Relaxed structures from a DFT study of gaseous SiH3O; name: siloxy radical

They can include metastable forms and fragments. An ion may have rearranged or come apart. Learned potentials proposed many of the starting structures.

The neutral form of the molecule with SMILES [SiH3][O] (3 H, 1 O and 1 Si atoms, doublet), relaxed in ωB97X-D3(BJ):
5
pbc="F F F"
Si -0.055 0.019 -0.028
O 1.61 -0.085 -0.049
H -0.52 1.426 -0.029
H -0.667 -0.716 -1.16
H -0.368 -0.644 1.266

The anion of the molecule with SMILES [SiH3][O] (3 H, 1 O and 1 Si atoms, charge -1, singlet), relaxed in ωB97X-D3(BJ):
5
pbc="F F F"
Si 0.1 -0.006 -0.01
O 1.656 -0.098 -0.163
H -0.517 1.391 -0.064
H -0.741 -0.742 -1.052
H -0.498 -0.544 1.289
